Relaxed point defects in Cu2CdTiSeS3 (Cm)

Each is one defect in a periodic cell, named by the atoms that it adds and removes. Nearby atoms may have rearranged, and its site needn't be the most stable one. Unless it was free, the lattice is the bulk crystal's, which may come from another functional.

One Cu vacancy (Cd8Cu15S24Se8Ti8), relaxed in r2SCAN:
63
Lattice="-7.8699 -7.8755 -0.0046 7.8699 -7.8755 0.0046 -7.7729 0 10.7486" pbc="T T T"
Cu -3.948 -9.942 0.02
Cu -3.928 -5.774 0.006
Cu 3.905 -5.813 0.011
S -2.041 -13.987 1.181
S -5.925 -9.969 1.19
S 1.947 -9.962 1.159
S -1.98 -9.718 1.194
S -1.969 -6.063 1.179
S -5.864 -5.69 1.188
S 1.929 -5.75 1.181
S -1.985 -1.845 1.159
Cd -1.879 -11.893 2.55
Cd -5.863 -7.795 2.549
Ti 1.951 -11.792 2.559
Ti -2.014 -7.887 2.571
Cd 2.033 -7.866 2.598
Ti 5.841 -7.883 2.557
Cd -1.9 -3.943 2.594
Ti 1.927 -3.925 2.572
S 0.181 -11.817 4.035
S -3.777 -7.878 4.037
Se -4.054 -11.808 4.064
Se -8.009 -7.872 4.063
Se -0.139 -7.873 4.086
S 4.099 -7.876 4.063
Se -4.049 -3.931 4.094
S 0.179 -3.935 4.056
Cu -3.913 -13.875 5.377
Cu 0.03 -9.96 5.371
Cu -7.826 -9.935 5.371
Cu -3.902 -9.741 5.371
Cu -3.891 -6.016 5.375
Cu -7.835 -5.804 5.362
Cu 0.031 -5.799 5.392
Cu -3.888 -1.864 5.386
S -5.873 -6.046 6.541
S -9.809 -5.767 6.537
S -5.87 -1.838 6.535
S -5.877 -13.919 6.558
S -9.796 -9.981 6.552
S -1.941 -9.975 6.551
S -5.868 -9.719 6.557
S -1.939 -5.758 6.565
Ti -1.971 -11.811 7.923
Ti -5.891 -7.878 7.923
Ti 1.986 -7.889 7.944
Cd -5.881 -11.826 8.023
Cd -9.721 -7.875 7.973
Cd -1.786 -7.859 8.001
Cd -5.799 -3.932 7.969
Ti -1.958 -3.927 7.968
S -3.726 -11.806 9.395
S -7.631 -7.88 9.416
Se -4.01 -7.872 9.426
S 0.283 -7.914 9.398
Se -7.973 -3.948 9.443
S -3.731 -3.933 9.435
Se -8.018 -11.861 9.496
Se -11.875 -7.869 9.466
Cu -3.852 -9.943 10.735
Cu -7.801 -9.771 10.716
Cu -7.786 -6.016 10.738
Cu -7.775 -1.86 10.737
